Relaxed structures: amorphous Si66Mg20Ge14 oxide

A learned potential made each cell by melting and quenching, and DFT then relaxed it at 0 K.

A cell of the glass, with its volume free (Ge5Mg7O65Si24), relaxed in r2SCAN+rVV10:
101
Lattice="11.1999 0 0 0 11.1999 0 0 0 11.1999" pbc="T T T"
Mg 2.376 7.366 0.114
Si 9.445 4.214 0.229
O 4.619 2.603 0.325
O 2.379 3.989 0.409
O 9.406 5.846 0.42
O 10.958 3.824 0.593
O 6.768 6.051 0.683
Mg 10.764 7.501 0.667
O 10.406 11.146 0.807
O 8.704 8.138 0.882
Mg 2.805 10.929 1.008
O 1.036 6.16 1.068
O 8.346 3.601 1.234
Si 1.084 4.553 1.198
O 4.269 6.645 1.24
Si 8.149 6.639 1.155
O 4.873 0.214 1.445
Si 4.871 1.862 1.724
O 2.692 8.678 1.733
O 7.367 10.279 1.776
O 10.88 8.873 2.218
Si 10.989 10.522 2.175
Si 4.005 7.88 2.262
Si 5.889 10.422 2.348
O 6.208 2.469 2.362
O 5.194 8.953 2.409
O 1.327 10.867 2.412
O 3.468 1.953 2.563
Si 7.698 3.049 2.607
O 1.212 3.975 2.726
O 8.285 6.475 2.768
Mg 8.686 9.06 2.78
O 8.646 1.849 3.077
Mg 1.475 8.955 3.325
Ge 2.619 3.224 3.417
O 9.878 10.835 3.372
O 3.854 4.444 3.482
O 5.749 0.073 3.699
O 3.557 7.163 3.653
O 7.687 4.162 3.778
O 5.862 6.023 3.885
Si 7.456 5.752 3.988
Si 9.132 0.837 4.211
Si 4.307 5.814 4.215
O 7.61 8.77 4.29
O 2.051 2.412 4.834
O 7.909 0.298 5.113
Si 6.288 0.303 5.19
O 10.159 1.556 5.221
O 1.171 9.011 5.186
O 7.992 6.388 5.365
O 5.8 1.781 5.721
O 3.88 5.661 5.745
Si 7.575 7.975 5.663
O 5.526 10.421 6.059
O 3.556 8.678 6.17
O 6.06 7.866 6.298
Si 1.946 2.611 6.431
Si 1.968 8.479 6.439
O 1.904 4.2 6.722
O 1.691 6.871 6.687
Si 5.029 9.03 6.702
Si 10.352 1.398 6.821
Si 2.686 5.623 6.831
O 8.536 8.615 6.777
O 3.197 1.791 7.107
O 0.687 1.865 7.114
Ge 4.935 2.131 7.194
O 10.187 11.068 7.286
O 9.334 2.386 7.634
O 5.26 3.791 7.634
O 1.692 9.192 7.943
Ge 9.071 9.828 7.911
O 7.539 10.782 7.925
O 3.425 5.664 8.258
O 4.933 9.336 8.254
O 5.3 1.005 8.455
O 10.323 8.648 8.471
Si 4.414 4.528 8.838
Si 6.692 0.39 9.045
Si 0.54 9.008 9.102
Si 9.001 2.37 9.221
Mg 2.435 0.163 9.279
O 3.448 3.327 9.37
O 7.579 1.677 9.546
O 0.539 10.602 9.715
O 10.204 1.527 9.935
O 9.064 3.834 9.906
O 9.09 10.292 9.931
O 5.339 5.189 9.962
Ge 4.815 9.226 9.966
O 3.938 7.583 10.15
O 6.202 10.637 10.253
Si 10.348 0.002 10.401
O 0.803 8.092 10.397
O 3.426 10.177 10.463
O 6.197 8.242 10.671
O 2.373 1.362 10.841
Si 3.14 2.774 10.855
Ge 5.341 6.652 10.96
Mg 7.642 9.562 11.149

A cell of the glass, with its volume free (Ge5Mg7O63Si23), relaxed in r2SCAN+rVV10:
98
Lattice="11.1742 0 0 0 11.1742 0 0 0 11.1742" pbc="T T T"
Ge 3.852 1.08 0.02
O 8.445 1.538 0.239
O 10.833 2.226 0.199
Si 6.222 4.588 0.199
Si 6.353 7.495 0.355
O 5.595 6.063 0.487
Si 9.894 0.943 0.634
Mg 1.484 2.524 0.808
O 2.638 7.8 0.841
Mg 0.629 7.417 1.239
Mg 3.893 9.262 1.154
O 2.915 1.244 1.427
O 6.644 3.678 1.419
O 1.019 5.583 1.387
O 7.39 7.61 1.52
O 10.061 7.94 1.631
O 10.124 0.481 2.185
Si 8.679 8.116 2.353
O 1.832 3.356 2.491
O 8.364 9.693 2.675
Si 1.252 4.823 2.756
O 4.016 9.319 2.982
Mg 3.323 2.256 3.1
Si 6.392 3.635 3.061
O 4.935 3.177 3.346
Si 9.443 10.71 3.317
O 10.97 4.701 3.507
O 6.732 5.192 3.471
O 7.568 2.706 3.711
O 8.487 7.24 3.721
O 2.273 5.602 3.783
O 10.5 9.735 4.117
O 2.965 0.924 4.305
O 8.702 0.45 4.424
Si 7.755 5.987 4.411
Si 4.31 8.893 4.455
O 5.961 8.979 4.676
Si 8.492 2.001 4.827
O 4.01 7.328 4.808
O 9.968 2.685 4.918
Si 10.271 4.272 4.874
O 8.825 4.976 5.043
Si 3.067 6.07 5.091
O 10.709 7.256 5.3
Si 10.248 8.815 5.434
O 3.493 9.79 5.589
Si 2.968 0.191 5.654
O 3.956 4.844 5.727
O 6.915 6.553 5.685
O 8.705 9.014 5.934
Ge 6.993 9.218 6.015
O 11.172 4.79 6.127
O 1.981 6.528 6.221
O 7.863 2.048 6.314
O 1.501 0.436 6.388
Si 0.391 6.349 6.362
O 0.076 9.252 6.61
O 6.516 10.778 6.599
O 4.027 0.825 6.773
O 6.089 3.722 7.049
Si 4.705 4.569 7.118
Si 6.63 6.633 7.246
Si 5.313 0.216 7.465
O 6.616 8.256 7.531
Ge 0.612 10.634 7.476
Si 7.102 2.576 7.618
O 5.214 6.021 7.708
O 0.003 6.752 7.869
O 7.836 5.927 8.084
O 3.696 3.885 8.18
O 10.358 0.009 8.333
O 6.083 1.409 8.262
O 4.859 10.216 8.566
O 1.736 10.048 8.68
O 8.038 2.759 8.909
Si 10.747 7.295 9.293
O 3.45 7.92 9.304
O 9.976 8.709 9.262
Ge 3.294 9.667 9.278
Mg 6.486 9.18 9.368
O 7.97 10.471 9.448
Si 9.587 10.285 9.487
Si 8.142 6.088 9.652
Si 3.672 3.921 9.791
O 9.713 6.182 9.916
Mg 7.148 1.081 10.05
O 7.261 7.384 10.113
O 5.21 3.901 10.327
O 2.891 5.257 10.276
O 0.825 7.309 10.306
O 2.952 2.563 10.381
Mg 9.112 3.149 10.511
Ge 2.576 6.952 10.518
O 7.696 4.825 10.6
O 3.278 10.529 10.816
O 10.192 10.775 10.914
O 5.505 0.998 10.994
O 5.47 8.767 11.164

A cell of the glass, with its volume free (Ge5Mg7O63Si23), relaxed in r2SCAN+rVV10:
98
Lattice="11.5946 0 0 0 11.5946 0 0 0 11.5946" pbc="T T T"
Si 10.479 9.02 0.049
O 10.106 7.427 0.117
Si 0.348 1.101 0.253
Si 10.572 5.879 0.32
O 4.256 0.85 0.509
Mg 8.573 11.412 0.689
O 0.435 5.529 0.781
O 10.485 0.749 0.889
O 1.613 1.071 1.312
O 3.122 3.164 1.255
Mg 1.014 3.789 1.258
Ge 4.686 4.024 1.265
O 9.445 5.262 1.318
O 5.548 10.42 1.346
Si 3.179 1.459 1.584
O 5.916 7.865 1.638
O 10.79 9.501 1.611
O 5.807 2.812 1.803
O 8.052 9.596 1.923
O 6.884 5.512 1.992
O 7.936 1.025 2.082
O 4.398 5.53 2.141
Si 6.417 9.344 2.11
Mg 9.8 1.996 2.197
Si 8.344 4.995 2.417
Si 5.683 6.493 2.472
Si 7.068 2.251 2.622
O 8.302 3.376 2.558
O 11.408 3.168 2.763
Ge 9.591 9.32 2.833
O 3.467 1.282 3.132
O 9.906 7.751 3.497
O 6.173 9.488 3.704
O 8.571 5.591 3.884
O 5.667 6.939 4.035
O 10.058 1.401 4.111
O 6.556 2.156 4.14
O 9.675 10.43 4.142
Ge 11.229 2.745 4.436
Si 9.047 6.946 4.606
Mg 2.782 1.5 4.848
Si 6.298 8.277 4.76
Si 9.493 0.159 5.039
O 7.848 7.912 5.056
O 1.039 2.285 5.319
O 7.932 0.351 5.422
O 10.146 3.765 5.384
Si 6.743 1.428 5.558
O 9.889 6.449 5.873
O 5.301 0.774 5.953
O 5.667 8.822 6.13
O 10.41 0.123 6.338
Si 10.466 5.015 6.343
O 0.486 5.151 6.413
O 7.088 2.564 6.68
O 4.72 6.586 6.712
O 2.919 1.306 6.804
O 4.615 3.99 7.145
Si 4.35 0.744 7.298
Mg 1.204 2.174 7.336
Si 5.471 7.84 7.408
Si 4.157 5.453 7.691
O 2.605 5.78 7.766
O 4.258 10.858 7.85
Ge 5.934 3.056 7.887
O 9.896 4.786 7.877
Si 1.124 5.261 7.919
O 6.876 7.217 7.903
Si 10.395 0.231 7.989
O 11.176 1.632 8.32
O 11.403 10.56 8.359
O 5.075 1.642 8.456
O 1.103 3.778 8.539
O 8.943 0.12 8.592
O 4.596 8.481 8.598
O 0.179 6.34 8.721
Si 10.221 5.936 9.028
O 9.192 7.145 9.047
Si 3.951 9.879 9.096
O 6.735 3.917 9.154
O 4.749 5.649 9.178
O 2.361 9.725 9.239
Si 7.6 7.447 9.355
Mg 11.208 3.13 9.631
Ge 0.805 10.286 9.743
Mg 7.992 10.585 9.762
O 7.245 8.877 9.856
Si 5.991 5.083 10.041
O 10.26 5.08 10.43
O 7.075 6.229 10.35
O 4.594 10.458 10.448
O 0.861 0.207 10.601
O 0.278 9.041 10.819
O 6.878 0.059 11.116
O 9.405 10.065 11.083
O 5.299 4.403 11.31
O 0.253 2.666 11.391
Si 5.365 11.317 11.59

A cell of the glass, with its volume free (Ge5Mg7O63Si23), relaxed in r2SCAN+rVV10:
98
Lattice="11.225 0 0 0 11.225 0 0 0 11.225" pbc="T T T"
O 8.864 5.033 0.283
Mg 5.573 8.778 0.346
O 4.173 6.923 0.387
O 3.787 9.758 0.369
O 6.999 2.614 0.479
O 7.081 10.006 0.592
O 2.963 0.92 1.043
Si 8.49 2.116 0.996
O 6.841 7.338 0.994
Si 3.133 10.66 1.613
O 8.424 0.731 1.771
Si 9.06 4.826 1.864
Si 7.814 10.47 1.937
O 1.687 10.031 1.954
Ge 3.818 6.515 2.106
O 0.709 7.438 2.194
O 8.829 3.219 2.333
O 2.877 5.159 2.464
O 10.501 5.244 2.461
Si 6.847 6.767 2.514
O 8.992 9.491 2.533
O 7.859 5.519 2.64
O 3.217 8.086 2.605
Si 1.685 8.616 2.738
O 5.379 6.22 2.821
O 4.112 10.69 2.852
O 6.703 10.507 3.133
Si 11.145 6.499 3.26
O 7.362 7.796 3.643
Si 8.804 8.518 3.823
O 9.956 7.374 3.913
Si 5.304 10.528 3.92
O 10.794 2.452 4.13
O 1.229 8.927 4.233
Ge 9.172 2.861 4.26
Mg 3.039 5.229 4.374
O 0.973 5.961 4.441
O 7.974 1.625 4.509
O 5.267 0.681 4.796
O 5.114 9.188 4.762
O 4.025 6.723 5.039
O 8.782 4.285 5.232
O 8.826 9.353 5.191
Mg 0.909 2.838 5.377
O 2.722 3.626 5.541
Ge 6.705 1.183 5.631
Si 4.339 8.112 5.718
Si 1.417 8.945 5.834
Si 0.89 6.046 6.136
O 2.971 8.887 6.196
O 0.826 10.351 6.321
O 0.619 7.619 6.386
O 0.056 4.698 6.454
O 7.125 10.978 6.541
O 6.3 2.516 6.627
Si 8.516 10.148 6.55
O 9.651 0.038 6.792
O 0.41 1.74 6.939
Ge 8.803 4.881 6.92
O 2.353 5.767 6.854
Si 3.029 4.275 6.999
O 9.338 6.56 7.134
O 5.255 8.054 7.089
Si 11.214 0.202 7.198
O 7.061 5.011 7.244
O 4.562 4.275 7.47
Si 6.101 3.771 7.599
O 8.424 9.067 7.763
Mg 0.02 3.403 7.919
O 2.193 3.514 8.182
O 9.354 3.83 8.205
Si 9.263 7.719 8.279
Si 5.01 8.105 8.668
O 10.722 8.33 8.686
O 0.166 10.981 8.738
O 3.494 8.676 8.975
O 6.44 3.249 9.115
O 5.041 6.533 9.213
O 8.406 7.307 9.575
O 6.017 8.885 9.641
Si 10.981 9.667 9.647
O 3.088 0.308 9.675
O 0.365 4.355 9.684
Si 1.894 3.949 9.761
Ge 2.811 9.833 10.048
Mg 7.921 9.319 10.127
Mg 9.766 3.943 10.158
O 3.011 5.031 10.187
O 1.191 9.377 10.431
Si 4.391 5.783 10.473
O 9.69 9.917 10.505
O 2.037 2.601 10.609
Si 5.928 3.157 10.641
O 4.609 2.256 10.686
Si 3.185 1.504 10.786
Mg 7.47 6.202 10.782
O 5.597 4.762 10.994
O 9.572 2.333 11.12

A cell of the glass, with its volume free (Ge5Mg7O65Si24), relaxed in r2SCAN+rVV10:
101
Lattice="10.9367 0 0 0 10.9367 0 0 0 10.9367" pbc="T T T"
O 6.471 7.613 0.128
O 2.14 0.019 0.157
O 4.809 0.678 0.232
O 1.38 8.426 0.239
Si 1.432 5.178 0.317
Si 6.143 6.036 0.483
O 8.811 3.376 0.562
O 10.863 1.831 0.736
Mg 9.32 6.034 0.819
Si 1.007 9.91 0.751
Mg 8.733 9.71 0.871
O 3.947 8.141 1.061
Ge 3.348 0.682 1.238
O 7.442 5.424 1.43
O 7.046 10.624 1.546
Si 9.719 2.538 1.633
O 9.113 7.94 1.64
Mg 5.428 9.463 1.612
O 5.114 5.608 1.823
O 1.504 5.043 1.932
O 2.831 2.177 1.985
O 6.28 2.776 2.138
O 0.857 10.012 2.304
O 8.787 1.463 2.428
Ge 7.053 1.16 2.462
Ge 6.388 4.469 2.515
O 3.864 10.519 2.485
O 10.278 5.94 2.641
O 10.391 3.479 2.682
Mg 4.256 7.213 2.782
Si 9.499 7.289 3.07
Si 0.448 4.659 3.213
O 5.899 8.295 3.208
Mg 2.319 9.801 3.468
Si 2.554 2.387 3.582
O 6.209 0.763 3.937
O 1.731 3.708 3.921
O 8.118 6.978 3.918
O 2.931 7.981 4.022
O 10.401 8.257 3.976
O 1.64 1.088 4.13
O 6.452 4.749 4.226
O 4.002 2.348 4.337
Si 7.068 8.173 4.315
O 8.096 9.448 4.572
O 10.8 5.006 4.8
O 10.44 10.666 4.777
Si 5.254 1.548 4.986
O 10.152 2.27 5.014
Si 9.674 9.282 4.995
Si 0.287 1.07 5.088
Si 2.713 7.423 5.52
Si 6.817 4.093 5.677
O 3.671 6.072 5.687
O 6.232 2.601 5.75
Ge 10.1 3.822 5.836
O 6.401 7.856 5.769
O 1.171 7.206 5.886
O 4.667 0.482 6.04
O 8.377 4.208 6.071
O 9.903 8.688 6.471
O 0.859 1.013 6.592
O 3.214 8.537 6.602
O 5.966 4.941 6.834
Si 4.476 5.695 7.057
Si 0.125 7.684 7.07
Si 6.056 8.113 7.318
O 10.854 3.408 7.427
Si 4.673 10.903 7.57
O 10.434 6.396 7.706
O 5.663 9.619 7.673
Si 0.917 2.107 7.761
O 4.923 7.053 7.76
O 2.446 2.595 7.882
O 1.037 8.687 8.037
O 3.541 4.955 8.101
Si 2.62 9.012 8.065
O 3.167 10.549 8.068
O 7.231 7.543 8.292
O 5.294 1.094 8.532
Mg 7.121 5.387 8.68
O 8.425 3.929 8.969
O 0.561 1.337 9.122
Ge 3.029 3.664 9.13
Mg 9.992 5.241 9.08
O 3.281 8.343 9.385
O 9.039 1.391 9.827
Si 7.696 7.832 9.87
Si 5.279 1.728 10.009
O 8.51 6.425 9.998
O 8.217 9.28 10.048
Si 8.228 2.787 10.073
O 4.251 2.949 10.091
O 5.854 5.24 10.105
Si 10.522 0.993 10.325
O 6.732 2.291 10.328
O 1.769 3.881 10.291
O 10.878 5.505 10.772
O 2.614 6.205 10.807
Si 2.852 7.803 10.855
O 10.545 10.385 10.896

A cell of the glass, with its volume free (Ge5Mg7O63Si23), relaxed in r2SCAN+rVV10:
98
Lattice="10.9532 0 0 0 10.9532 0 0 0 10.9532" pbc="T T T"
Mg 3.526 7.26 0.097
Si 6.936 7.215 0.242
O 7.246 8.8 0.226
Si 4.177 0.655 0.446
O 10.032 7.252 0.435
O 0.499 0.395 0.49
O 7.501 0.558 0.536
O 5.462 6.659 0.541
O 9.64 2.518 0.554
Mg 7.787 2.369 0.791
Si 10.902 9.827 0.812
Si 7.747 10.085 1.122
O 2.587 6.135 1.308
O 9.381 9.806 1.262
O 4.947 1.749 1.381
Si 2.734 4.59 1.386
O 3.114 10.838 1.36
O 7.723 6.612 1.618
O 1.043 9.203 1.82
Ge 9.428 6.855 2
O 7.422 3.812 2.108
O 1.419 3.853 2.055
O 4.133 4.102 2.222
Mg 5.936 5.431 2.159
O 3.582 8.509 2.255
Si 2.496 9.72 2.343
O 10.107 5.33 2.469
O 7.051 9.94 2.598
Si 4.431 2.573 2.716
Si 0.326 4.38 3.102
O 3.133 1.892 3.336
O 9.772 7.932 3.304
O 5.123 6.501 3.439
Ge 8.458 3.687 3.504
O 10.214 3.216 3.636
Si 4.279 7.795 3.6
O 2.238 10.437 3.762
O 5.548 2.678 3.861
Si 6.61 9.712 4.14
O 5.179 9.007 4.248
O 9.839 10.55 4.154
O 1.139 5.024 4.344
O 8.155 2.135 4.372
Si 9.409 9.068 4.421
Si 2.462 0.939 4.462
O 2.944 7.659 4.535
O 7.984 5.015 4.586
Mg 10.185 1.356 4.845
O 7.824 8.873 4.835
O 6.414 0.122 5.017
Ge 6.529 1.825 5.004
O 1.181 1.633 5.102
O 3.532 0.684 5.686
O 10.127 5.85 5.765
O 10.169 8.484 5.827
Si 0.717 5.377 5.875
Si 8.703 5.201 6.053
Si 2.688 7.768 6.104
O 6.326 2.643 6.535
O 1.629 6.59 6.513
O 2.126 9.212 6.584
O 8.739 3.709 6.699
O 10.219 1.387 6.853
O 0.854 4.227 6.947
O 4.076 7.527 6.881
Mg 1.158 2.284 7.104
Ge 2.983 10.691 7.054
O 8.022 6.143 7.199
Ge 9.569 8.757 7.376
Si 7.545 3.003 7.56
O 8.775 10.222 7.7
O 1.767 0.522 8.012
Si 9.336 0.794 8.026
O 5.656 5.893 8.046
O 4.423 10.437 8.008
O 7.981 1.643 8.277
Si 4.559 7.015 8.332
O 2.686 3.298 8.384
Mg 1.951 5.241 8.465
Si 7.152 5.684 8.524
O 9.739 7.757 8.711
O 7.246 4.065 8.755
O 5.326 8.257 9.126
O 3.397 6.407 9.216
O 10.097 0.736 9.442
Si 4.509 9.64 9.421
O 0.792 6.356 9.547
Mg 1.698 10.6 9.774
Si 2.498 2.758 9.853
O 7.564 6.475 9.864
O 0.896 2.525 10.045
Si 10.8 7.499 9.987
O 3.068 9.186 10.005
O 3.202 1.322 10.26
O 0.302 9.107 10.288
O 5.152 10.621 10.566
Si 10.65 1.66 10.686
O 3.001 3.84 10.928
